Relaxed structures from a DFT study of these cases:
- a regular C-C bond near the interface of SiO2 on the polar faces of 4H-SiC (model 4)
- a regular C-C bond with added H near the interface of SiO2 on the polar faces of 4H-SiC (model 4)

They can include metastable forms and reference structures, such as a clean host or a free molecule. Learned potentials proposed many of the starting structures, and made any amorphous part.

A periodic cell (C92H9O62Si118, charge -1), relaxed in r2SCAN:
281
Lattice="11.0972 0 0 -0.4268 11.089 0 -0.2095 -0.4619 25.8273" pbc="T T T"
C 8.886 4.119 0.641
C 10.216 9.212 0.55
C 1.647 0.392 0.707
C 9.739 1.121 0.714
C 6.714 1.915 0.684
C 0.763 3.328 0.707
C 7.178 9.962 0.68
C 4.182 10.664 0.737
C 3.77 2.573 0.825
C 5.922 4.714 0.807
C 2.948 5.532 0.775
C -0.041 6.277 0.756
C 8.047 7.03 0.785
C 5.072 7.735 0.821
C 2.185 8.559 0.762
Si 6.317 0.15 1.256
Si 0.353 1.606 1.344
Si 8.452 2.37 1.298
Si 10.595 4.568 1.341
Si 1.682 6.786 1.305
Si 9.771 7.518 1.307
Si 0.807 9.745 1.31
Si 8.921 10.457 1.256
Si 3.351 0.84 1.376
Si 2.481 3.816 1.356
Si 7.629 5.303 1.371
Si 4.646 6.005 1.363
Si 6.772 8.236 1.38
Si 5.446 3.055 1.516
Si 3.843 8.97 1.513
C 6.351 0.128 3.192
C 0.367 1.598 3.23
C 8.472 2.349 3.208
C 10.605 4.556 3.232
C 1.665 6.79 3.217
C 9.768 7.523 3.212
C 0.798 9.725 3.212
C 8.914 10.46 3.177
C 3.357 0.846 3.262
C 5.479 3.06 3.346
C 2.492 3.812 3.252
C 7.626 5.293 3.258
C 4.657 6.017 3.262
C 6.777 8.255 3.261
C 3.812 8.986 3.344
Si 9.753 1.104 3.84
Si -0.05 6.29 3.849
Si 10.186 9.238 3.849
Si 7.203 9.985 3.847
Si 1.645 0.362 3.869
Si 6.781 1.833 3.887
Si 3.761 2.573 3.914
Si 0.786 3.324 3.872
Si 8.906 4.061 3.874
Si 5.926 4.798 3.913
Si 2.934 5.541 3.869
Si 8.064 7.024 3.872
Si 5.087 7.743 3.916
Si 2.079 8.498 3.886
Si 4.231 10.727 3.898
C 9.754 1.103 5.733
C -0.056 6.282 5.738
C 10.185 9.242 5.737
C 7.2 9.984 5.74
C 1.649 0.365 5.753
C 6.78 1.837 5.77
C 3.776 2.578 5.782
C 0.788 3.319 5.753
C 8.907 4.056 5.756
C 5.926 4.8 5.782
C 2.932 5.541 5.752
C 8.058 7.02 5.754
C 5.074 7.755 5.784
C 2.074 8.501 5.763
C 4.224 10.725 5.775
Si 8.057 0.608 6.401
Si 5.07 1.353 6.422
Si 2.07 2.095 6.405
Si 10.182 2.823 6.398
Si 7.206 3.564 6.411
Si 4.211 4.306 6.401
Si 1.221 5.046 6.382
Si 9.335 5.783 6.387
Si 6.35 6.526 6.409
Si 3.359 7.263 6.4
Si 0.365 8.008 6.387
Si 8.477 8.751 6.381
Si 5.499 9.489 6.411
Si 2.509 10.228 6.399
Si 10.609 10.967 6.382
C -0.058 -0.115 8.269
C 8.056 0.607 8.286
C 5.07 1.349 8.31
C 2.076 2.104 8.287
C 10.181 2.821 8.296
C 7.206 3.565 8.299
C 4.215 4.301 8.276
C 1.221 5.043 8.264
C 9.329 5.782 8.274
C 6.338 6.531 8.282
C 3.357 7.259 8.285
C 0.364 8.009 8.276
C 8.473 8.752 8.268
C 5.494 9.491 8.308
C 2.509 10.229 8.285
Si 1.654 0.382 8.903
Si 9.751 1.095 8.938
Si 6.783 1.837 8.941
Si 3.791 2.585 8.935
Si 0.789 3.329 8.926
Si 8.911 4.059 8.938
Si 5.918 4.802 8.914
Si 2.932 5.519 8.901
Si -0.057 6.27 8.891
Si 8.043 7.021 8.892
Si 5.06 7.763 8.929
Si 2.081 8.498 8.903
Si 10.178 9.255 8.891
Si 7.206 9.983 8.939
Si 4.209 10.717 8.957
C 1.66 0.392 10.766
C 9.745 1.089 10.834
C 6.793 1.831 10.809
C 3.811 2.585 10.81
C 0.783 3.334 10.815
C 8.914 4.067 10.835
C 5.915 4.81 10.771
C 2.931 5.5 10.769
C -0.052 6.271 10.759
C 8.04 7.026 10.751
C 5.051 7.767 10.819
C 2.08 8.492 10.777
C 10.182 9.26 10.761
C 7.203 9.983 10.835
C 4.202 10.713 10.863
Si 9.761 7.52 11.325
Si 0.357 1.598 11.417
Si 7.611 5.304 11.423
Si 4.627 6.018 11.405
Si 1.668 6.743 11.37
Si 6.773 8.257 11.433
Si 0.804 9.752 11.357
Si 6.349 0.135 11.485
Si 3.357 0.897 11.473
Si 8.482 2.345 11.498
Si 5.544 3.084 11.49
Si 2.514 3.764 11.455
Si 10.615 4.583 11.492
Si 3.759 8.982 11.495
Si 8.908 10.446 11.51
C 9.772 7.527 13.137
C 5.799 3.157 13.247
C 1.71 6.682 13.212
C 0.817 9.758 13.194
C 0.342 1.584 13.274
C 7.636 5.372 13.294
C 4.611 6.015 13.273
C 6.779 8.257 13.324
C 6.35 0.153 13.383
C 3.284 0.961 13.385
C 8.564 2.347 13.414
C 2.478 3.648 13.358
C 10.61 4.63 13.487
C 3.737 8.989 13.467
C 8.912 10.404 13.531
Si 8.134 7.06 13.823
Si 1.606 0.349 13.873
Si 5.922 4.809 13.864
Si 2.94 5.417 13.885
Si 0.004 6.48 13.931
Si 5.085 7.706 13.931
Si 1.904 8.416 13.934
Si 10.341 9.096 13.941
Si 9.789 1.084 13.996
Si 6.832 1.91 13.977
Si 0.746 3.294 13.965
Si 8.857 4.138 14.004
Si 4.175 10.791 13.982
C 3.243 2.419 14.06
Si 7.122 9.954 14.053
H 4.274 2.729 14.182
H 2.837 2.306 15.065
C 0.375 8.011 15.161
O 8.457 7.024 15.445
O 1.426 0.41 15.527
O 5.715 4.927 15.506
O 2.833 5.409 15.522
O 10 1.136 15.647
O 6.984 1.92 15.632
O 0.729 3.021 15.617
O 8.611 4.375 15.639
O 5.355 7.52 15.555
O 4.238 10.697 15.629
O 6.757 9.872 15.69
Si 0.398 1.513 16.172
H 0.378 8.06 16.243
Si 8.465 5.771 16.478
Si 5.629 6.213 16.493
Si 5.446 10.23 16.608
Si 2.916 5.493 17.122
Si 6.745 1.857 17.213
O 7.061 6.053 17.302
O 9.793 5.751 17.399
O 1.465 6.114 17.543
O 4.329 6.249 17.479
O 6.253 0.371 17.581
O 5.544 2.88 17.567
O 0.538 1.456 17.764
O 4.866 9.203 17.753
O 3.19 4.107 17.919
O 8.026 2.035 18.218
Si -0.012 6.214 18.225
Si 4.485 3.435 18.64
O -0.346 7.767 18.586
Si 0.236 0.883 19.232
O 10.496 10.388 19.162
Si 4.584 9.618 19.302
O 3.935 -0.272 19.469
O 3.786 2.278 19.485
O 0.059 5.243 19.547
Si -0.014 8.956 19.624
O 5.398 4.319 19.676
O 10.12 1.783 19.838
Si 8.5 1.976 19.777
O 1.588 9.013 19.761
O 5.963 9.987 20.005
O 1.595 0.954 20.115
Si 3.214 0.974 20.188
O 2.265 6.47 20.237
O 4.036 8.364 20.185
O 7.926 3.382 20.398
Si 2.537 8.025 20.62
O 7.949 0.765 20.727
Si 1.095 5.456 20.75
Si 6.441 3.892 20.851
O 8.263 9.281 20.939
O -0.51 8.493 21.101
Si 7.068 10.347 21.079
O 1.82 4.156 21.4
O 5.806 2.604 21.593
O 8.581 6.753 21.725
O 3.646 1.086 21.761
Si 9.16 8.263 21.8
O 6.544 5.143 21.872
O 0.403 6.176 22.029
O 2.153 8.216 22.202
Si 4.575 2.164 22.518
O 6.556 10.075 22.6
Si 7.493 6.107 22.745
Si 2.448 4.374 22.899
O 3.791 3.513 22.959
Si 1.395 7.027 23.024
O 2.619 5.955 23.3
O 6.638 7.379 23.372
O 9.188 8.566 23.407
Si 6.25 8.949 23.73
O 5.208 1.541 23.883
O 8.242 5.175 23.885
O 4.642 9.034 23.945
O 7.655 2.549 24.045
O 2.972 -0.345 24.139
O 1.003 1.436 24.106
O 10.122 3.25 24.09
O 1.469 3.933 24.08
O -0.017 10.064 24.071
O 0.334 7.471 24.167
Si 10.378 8.683 24.514
Si 8.654 3.731 24.577
Si 1.476 0.006 24.68
Si 0.475 2.848 24.691
Si 6.273 2.276 24.86
Si 3.469 9.626 24.875
O 7.041 9.467 25.05
O 5.745 3.838 25.214
O 2.455 8.329 25.197
H 9.537 0.67 25.442
H 2.775 5.08 25.512
H -0.253 5.798 25.489
H 7.799 6.569 25.522
H 3.625 2.124 25.559
H 4.802 7.278 25.556

A periodic cell (C92H9O62Si118, charge -1), relaxed in r2SCAN:
281
Lattice="11.0972 0 0 -0.4268 11.089 0 -0.2095 -0.4619 25.8273" pbc="T T T"
C 8.886 4.119 0.641
C 10.216 9.212 0.55
C 1.647 0.391 0.707
C 9.739 1.121 0.714
C 6.714 1.915 0.684
C 0.763 3.328 0.707
C 7.178 9.962 0.68
C 4.182 10.664 0.737
C 3.77 2.573 0.825
C 5.922 4.714 0.807
C 2.948 5.532 0.775
C -0.041 6.277 0.757
C 8.047 7.03 0.785
C 5.072 7.735 0.821
C 2.185 8.559 0.762
Si 6.317 0.15 1.256
Si 0.353 1.606 1.344
Si 8.452 2.37 1.297
Si 10.596 4.568 1.341
Si 1.682 6.786 1.305
Si 9.771 7.518 1.307
Si 0.807 9.745 1.31
Si 8.921 10.457 1.256
Si 3.351 0.84 1.376
Si 2.481 3.816 1.356
Si 7.629 5.303 1.371
Si 4.646 6.005 1.363
Si 6.772 8.236 1.38
Si 5.446 3.055 1.516
Si 3.844 8.97 1.513
C 6.351 0.128 3.192
C 0.367 1.598 3.23
C 8.473 2.349 3.207
C 10.605 4.556 3.232
C 1.665 6.789 3.217
C 9.768 7.523 3.212
C 0.798 9.725 3.212
C 8.914 10.46 3.178
C 3.357 0.846 3.262
C 5.479 3.06 3.346
C 2.493 3.812 3.253
C 7.627 5.293 3.258
C 4.657 6.017 3.262
C 6.777 8.255 3.261
C 3.812 8.986 3.344
Si 9.753 1.104 3.84
Si -0.05 6.29 3.849
Si 10.187 9.238 3.849
Si 7.204 9.985 3.847
Si 1.645 0.362 3.869
Si 6.781 1.833 3.887
Si 3.761 2.573 3.914
Si 0.786 3.324 3.872
Si 8.906 4.061 3.874
Si 5.926 4.798 3.913
Si 2.934 5.541 3.869
Si 8.065 7.024 3.872
Si 5.087 7.743 3.916
Si 2.079 8.498 3.886
Si 4.231 10.727 3.898
C 9.754 1.103 5.733
C -0.055 6.282 5.738
C 10.186 9.242 5.737
C 7.2 9.984 5.74
C 1.649 0.365 5.753
C 6.78 1.837 5.77
C 3.777 2.578 5.782
C 0.789 3.319 5.753
C 8.907 4.056 5.756
C 5.926 4.8 5.782
C 2.932 5.541 5.752
C 8.058 7.02 5.754
C 5.074 7.755 5.784
C 2.074 8.501 5.763
C 4.224 10.725 5.775
Si 8.058 0.608 6.401
Si 5.07 1.353 6.422
Si 2.07 2.095 6.405
Si 10.182 2.823 6.398
Si 7.206 3.564 6.411
Si 4.211 4.306 6.401
Si 1.222 5.046 6.382
Si 9.335 5.783 6.387
Si 6.35 6.526 6.409
Si 3.359 7.263 6.4
Si 0.365 8.008 6.387
Si 8.477 8.751 6.381
Si 5.499 9.489 6.411
Si 2.51 10.228 6.399
Si 10.609 10.967 6.382
C -0.058 -0.115 8.269
C 8.056 0.607 8.286
C 5.071 1.349 8.31
C 2.076 2.104 8.287
C 10.181 2.821 8.296
C 7.206 3.565 8.299
C 4.216 4.301 8.276
C 1.221 5.043 8.264
C 9.329 5.782 8.274
C 6.338 6.531 8.282
C 3.357 7.259 8.285
C 0.364 8.008 8.276
C 8.473 8.752 8.268
C 5.494 9.491 8.308
C 2.51 10.228 8.286
Si 1.655 0.382 8.903
Si 9.752 1.095 8.938
Si 6.783 1.837 8.941
Si 3.791 2.585 8.935
Si 0.789 3.329 8.926
Si 8.911 4.059 8.938
Si 5.918 4.802 8.914
Si 2.932 5.519 8.901
Si -0.057 6.27 8.891
Si 8.043 7.021 8.892
Si 5.06 7.763 8.929
Si 2.082 8.498 8.903
Si 10.178 9.255 8.891
Si 7.206 9.983 8.939
Si 4.21 10.717 8.957
C 1.66 0.392 10.766
C 9.745 1.089 10.834
C 6.793 1.831 10.809
C 3.811 2.585 10.81
C 0.783 3.334 10.815
C 8.914 4.067 10.835
C 5.915 4.81 10.771
C 2.931 5.5 10.768
C -0.052 6.271 10.759
C 8.04 7.026 10.751
C 5.051 7.767 10.819
C 2.08 8.492 10.777
C 10.182 9.26 10.761
C 7.203 9.983 10.835
C 4.202 10.713 10.863
Si 9.761 7.519 11.325
Si 0.357 1.597 11.417
Si 7.612 5.304 11.423
Si 4.628 6.018 11.405
Si 1.668 6.742 11.37
Si 6.773 8.257 11.433
Si 0.804 9.752 11.357
Si 6.35 0.135 11.485
Si 3.358 0.897 11.473
Si 8.482 2.345 11.498
Si 5.544 3.084 11.489
Si 2.514 3.764 11.455
Si 10.615 4.583 11.492
Si 3.759 8.982 11.495
Si 8.908 10.446 11.51
C 9.772 7.527 13.137
C 5.799 3.157 13.246
C 1.71 6.682 13.212
C 0.817 9.758 13.194
C 0.342 1.583 13.273
C 7.637 5.372 13.294
C 4.611 6.015 13.273
C 6.779 8.257 13.323
C 6.35 0.153 13.383
C 3.284 0.961 13.385
C 8.565 2.346 13.414
C 2.478 3.648 13.358
C 10.611 4.63 13.487
C 3.738 8.988 13.467
C 8.913 10.404 13.53
Si 8.134 7.06 13.823
Si 1.606 0.349 13.873
Si 5.923 4.809 13.864
Si 2.94 5.417 13.885
Si 0.004 6.479 13.931
Si 5.085 7.706 13.931
Si 1.904 8.416 13.935
Si 10.341 9.095 13.941
Si 9.789 1.084 13.996
Si 6.832 1.91 13.977
Si 0.747 3.294 13.965
Si 8.858 4.138 14.003
Si 4.176 10.791 13.983
C 3.244 2.419 14.06
Si 7.122 9.954 14.053
H 4.275 2.729 14.18
H 2.837 2.306 15.065
C 0.375 8.011 15.161
O 8.457 7.024 15.445
O 1.426 0.41 15.527
O 5.715 4.926 15.506
O 2.833 5.409 15.522
O 10 1.135 15.647
O 6.984 1.92 15.632
O 0.729 3.021 15.617
O 8.611 4.375 15.638
O 5.356 7.519 15.554
O 4.24 10.697 15.63
O 6.759 9.871 15.69
Si 0.398 1.513 16.173
H 0.378 8.06 16.243
Si 8.466 5.77 16.478
Si 5.63 6.213 16.493
Si 5.449 10.23 16.608
Si 2.916 5.493 17.122
Si 6.746 1.857 17.213
O 7.062 6.051 17.302
O 9.795 5.751 17.396
O 1.466 6.115 17.544
O 4.33 6.249 17.479
O 6.257 0.37 17.581
O 5.544 2.879 17.568
O 0.538 1.457 17.764
O 4.869 9.203 17.754
O 3.191 4.107 17.919
O 8.027 2.036 18.218
Si -0.012 6.215 18.223
Si 4.485 3.435 18.641
O -0.346 7.768 18.582
Si 0.236 0.884 19.232
O 10.495 10.389 19.162
Si 4.583 9.619 19.302
O 3.932 -0.271 19.463
O 3.786 2.28 19.487
O 0.057 5.245 19.546
Si -0.016 8.957 19.623
O 5.399 4.319 19.677
O 10.121 1.785 19.838
Si 8.501 1.977 19.777
O 1.587 9.014 19.761
O 5.959 9.992 20.009
O 1.595 0.954 20.115
Si 3.214 0.973 20.187
O 2.263 6.47 20.237
O 4.034 8.365 20.184
O 7.927 3.382 20.399
Si 2.535 8.026 20.62
O 7.952 0.765 20.727
Si 1.093 5.457 20.75
Si 6.442 3.892 20.852
O 8.259 9.279 20.938
O -0.512 8.492 21.098
Si 7.068 10.348 21.081
O 1.816 4.155 21.399
O 5.808 2.601 21.591
O 8.58 6.751 21.725
O 3.648 1.083 21.76
Si 9.158 8.262 21.799
O 6.543 5.142 21.875
O 0.401 6.177 22.028
O 2.151 8.216 22.202
Si 4.576 2.163 22.516
O 6.557 10.077 22.602
Si 7.492 6.106 22.746
Si 2.448 4.373 22.896
O 3.79 3.512 22.953
Si 1.393 7.027 23.023
O 2.618 5.954 23.298
O 6.638 7.38 23.371
O 9.188 8.565 23.406
Si 6.25 8.949 23.731
O 5.207 1.541 23.883
O 8.242 5.175 23.887
O 4.642 9.035 23.945
O 7.655 2.55 24.045
O 2.971 -0.345 24.139
O 1 1.435 24.106
O 10.123 3.252 24.089
O 1.472 3.931 24.08
O -0.017 10.063 24.071
O 0.334 7.47 24.167
Si 10.377 8.682 24.514
Si 8.654 3.731 24.577
Si 1.476 0.006 24.68
Si 0.475 2.848 24.691
Si 6.273 2.276 24.86
Si 3.469 9.627 24.875
O 7.042 9.466 25.051
O 5.744 3.837 25.214
O 2.455 8.33 25.197
H 9.537 0.67 25.442
H 2.775 5.08 25.512
H -0.253 5.798 25.489
H 7.799 6.569 25.522
H 3.626 2.124 25.559
H 4.803 7.278 25.556

A periodic cell (C92H9O62Si118, charge -1), relaxed in r2SCAN:
281
Lattice="11.0972 0 0 -0.4268 11.089 0 -0.2095 -0.4619 25.8273" pbc="T T T"
C 8.883 4.113 0.641
C 10.21 9.208 0.552
C 1.644 0.386 0.706
C 9.736 1.115 0.714
C 6.71 1.909 0.681
C 0.76 3.322 0.706
C 7.174 9.955 0.682
C 4.178 10.657 0.735
C 3.767 2.567 0.824
C 5.92 4.707 0.807
C 2.945 5.525 0.774
C -0.045 6.271 0.756
C 8.044 7.024 0.785
C 5.07 7.728 0.82
C 2.181 8.553 0.759
Si 6.313 0.144 1.255
Si 0.349 1.6 1.343
Si 8.449 2.364 1.297
Si 10.592 4.561 1.341
Si 1.679 6.779 1.303
Si 9.768 7.512 1.307
Si 0.803 9.739 1.309
Si 8.918 10.452 1.258
Si 3.347 0.834 1.374
Si 2.478 3.809 1.355
Si 7.627 5.296 1.372
Si 4.643 5.998 1.361
Si 6.769 8.23 1.381
Si 5.444 3.048 1.514
Si 3.84 8.963 1.511
C 6.349 0.121 3.191
C 0.363 1.592 3.23
C 8.47 2.342 3.208
C 10.603 4.549 3.233
C 1.663 6.782 3.215
C 9.765 7.516 3.212
C 0.796 9.718 3.209
C 8.912 10.455 3.178
C 3.354 0.839 3.261
C 5.477 3.052 3.345
C 2.49 3.805 3.252
C 7.625 5.286 3.259
C 4.656 6.009 3.26
C 6.777 8.249 3.261
C 3.81 8.979 3.341
Si 9.749 1.098 3.842
Si -0.052 6.283 3.849
Si 10.184 9.231 3.848
Si 7.203 9.979 3.847
Si 1.642 0.355 3.867
Si 6.779 1.825 3.888
Si 3.759 2.565 3.913
Si 0.783 3.317 3.872
Si 8.904 4.053 3.876
Si 5.925 4.79 3.913
Si 2.933 5.533 3.867
Si 8.062 7.017 3.873
Si 5.086 7.735 3.913
Si 2.076 8.49 3.882
Si 4.229 10.72 3.895
C 9.75 1.098 5.738
C 2.932 5.534 5.75
C -0.056 6.275 5.738
C 10.183 9.234 5.735
C 7.202 9.98 5.74
C 1.645 0.358 5.75
C 6.779 1.83 5.772
C 3.775 2.569 5.781
C 0.788 3.313 5.753
C 8.907 4.047 5.76
C 5.926 4.79 5.782
C 8.056 7.011 5.755
C 5.075 7.745 5.779
C 2.072 8.494 5.758
C 4.224 10.718 5.771
Si 8.054 0.604 6.409
Si 5.07 1.346 6.421
Si 2.068 2.087 6.403
Si 10.185 2.817 6.404
Si 7.206 3.555 6.416
Si 4.211 4.297 6.4
Si 1.222 5.039 6.381
Si 9.335 5.775 6.387
Si 6.348 6.515 6.409
Si 3.359 7.258 6.394
Si 0.364 8.001 6.386
Si 8.476 8.743 6.381
Si 5.502 9.479 6.403
Si 2.508 10.221 6.392
Si 10.604 10.959 6.382
C -0.067 -0.125 8.266
C 8.05 0.607 8.305
C 5.072 1.342 8.309
C 2.074 2.095 8.284
C 10.189 2.816 8.306
C 7.209 3.556 8.309
C 4.216 4.29 8.277
C 1.225 5.039 8.263
C 9.329 5.774 8.274
C 6.337 6.513 8.286
C 3.359 7.258 8.274
C 0.363 8.002 8.274
C 8.47 8.742 8.268
C 5.503 9.477 8.29
C 2.51 10.224 8.273
Si 1.648 0.37 8.895
Si 9.753 1.089 8.948
Si 3.785 2.57 8.932
Si 0.801 3.327 8.936
Si 8.919 4.052 8.941
Si 5.916 4.785 8.921
Si 2.938 5.522 8.892
Si -0.057 6.263 8.889
Si 8.04 7.01 8.89
Si 5.062 7.756 8.92
Si 2.083 8.498 8.895
Si 10.174 9.244 8.893
Si 7.204 9.973 8.94
Si 4.22 10.699 8.938
Si 6.772 1.839 8.96
C 1.642 0.377 10.742
C 9.745 1.088 10.85
C 3.784 2.547 10.806
C 0.807 3.337 10.834
C 8.927 4.058 10.841
C 5.912 4.78 10.796
C 2.944 5.511 10.753
C -0.053 6.261 10.757
C 8.034 7.009 10.752
C 5.059 7.758 10.804
C 2.08 8.495 10.764
C 10.171 9.245 10.761
C 7.206 9.978 10.838
C 4.228 10.685 10.814
C 6.771 1.846 10.858
Si 1.665 6.752 11.348
Si 9.756 7.505 11.327
Si 0.376 1.594 11.421
Si 7.619 5.286 11.413
Si 4.635 6.027 11.4
Si 6.772 8.25 11.431
Si 0.795 9.745 11.359
Si 6.337 0.113 11.487
Si 3.349 0.802 11.479
Si 8.479 2.339 11.501
Si 5.452 3.06 11.484
Si 2.547 3.784 11.456
Si 10.635 4.572 11.505
Si 3.761 8.97 11.49
Si 8.91 10.439 11.521
C 9.739 7.483 13.14
C 3.284 0.556 13.238
C 1.673 6.73 13.181
C 0.744 9.722 13.188
C 0.365 1.595 13.274
C 7.62 5.301 13.291
C 4.631 6.027 13.27
C 6.783 8.246 13.324
C 6.319 0.114 13.386
C 8.455 2.355 13.421
C 5.381 3.129 13.398
C 2.648 3.807 13.358
C 10.669 4.586 13.51
C 3.751 8.876 13.453
C 8.907 10.41 13.551
Si 1.64 0.307 13.841
Si 8.109 7.022 13.818
Si 5.902 4.836 13.891
Si 2.922 5.565 13.868
Si -0.002 6.465 13.934
Si 5.099 7.688 13.935
Si 1.872 8.428 13.92
Si 4.14 10.649 13.94
Si 9.782 1.11 14.002
Si 6.702 1.867 14.011
Si 0.91 3.271 13.97
Si 8.882 4.109 14.026
Si 10.308 9.063 13.95
C 3.918 3.129 14.08
Si 7.123 9.95 14.064
H 3.657 2.091 14.248
H 4.022 3.589 15.062
C 0.356 7.989 15.165
O 8.425 6.99 15.438
O 1.452 0.363 15.503
O 5.764 4.965 15.53
O 2.826 5.585 15.513
O 10.047 1.233 15.639
O 6.916 1.916 15.644
O 0.939 2.985 15.613
O 5.382 7.532 15.565
O 4.213 10.58 15.599
O 8.623 4.359 15.656
O 6.765 9.876 15.704
Si 0.484 1.503 16.151
H 0.367 8.038 16.246
Si 8.473 5.759 16.492
Si 5.658 6.247 16.528
Si 5.419 10.188 16.598
Si 2.922 5.565 17.118
Si 6.685 1.835 17.229
O 7.085 6.059 17.341
O 9.815 5.758 17.39
O 4.353 6.279 17.503
O 6.166 0.358 17.562
O 5.511 2.887 17.576
O 1.476 6.169 17.57
O 0.585 1.437 17.748
O 4.872 9.177 17.779
O 3.186 4.15 17.872
O 7.975 1.988 18.22
Si -0.008 6.238 18.234
Si 4.448 3.461 18.635
O -0.369 7.781 18.602
Si 0.233 0.891 19.214
O 10.479 10.399 19.163
Si 4.572 9.647 19.31
O 3.914 -0.244 19.445
O 3.724 2.317 19.476
O 0.067 5.26 19.548
Si -0.027 8.973 19.635
O 5.371 4.333 19.675
O 10.111 1.806 19.785
Si 8.488 1.971 19.767
O 1.575 9.025 19.773
O 5.939 10.055 20.018
O 1.572 0.959 20.129
Si 3.191 0.993 20.179
O 4.028 8.407 20.217
O 2.274 6.489 20.252
O 7.908 3.384 20.367
Si 2.531 8.047 20.638
O 7.984 0.768 20.753
Si 6.428 3.897 20.836
Si 1.1 5.473 20.754
O 8.227 9.257 20.933
O 10.573 8.517 21.113
Si 7.064 10.357 21.09
O 1.82 4.168 21.401
O 5.8 2.603 21.574
O 3.639 1.098 21.749
O 8.585 6.746 21.73
Si 9.145 8.264 21.802
O 6.543 5.141 21.863
O 0.4 6.189 22.029
O 2.142 8.229 22.22
Si 4.571 2.171 22.508
O 6.556 10.081 22.611
Si 7.49 6.102 22.743
Si 2.448 4.38 22.9
O 3.795 3.525 22.951
Si 1.387 7.034 23.034
O 2.611 5.96 23.309
O 6.634 7.376 23.365
O 9.173 8.57 23.409
Si 6.247 8.945 23.731
O 5.205 1.544 23.872
O 8.234 5.169 23.885
O 4.639 9.029 23.944
O 7.654 2.543 24.043
O 2.967 -0.349 24.137
O 0.996 1.43 24.105
O 10.121 3.252 24.088
O 1.472 3.925 24.078
O -0.024 10.06 24.072
O 0.319 7.468 24.173
Si 10.365 8.683 24.516
Si 8.651 3.726 24.577
Si 1.471 0.001 24.679
Si 0.473 2.844 24.689
Si 6.271 2.272 24.856
Si 3.465 9.621 24.872
O 7.038 9.456 25.053
O 5.744 3.833 25.213
O 2.45 8.324 25.194
H 9.533 0.664 25.442
H 2.773 5.072 25.511
H -0.258 5.791 25.489
H 7.795 6.562 25.522
H 3.622 2.117 25.558
H 4.802 7.271 25.555
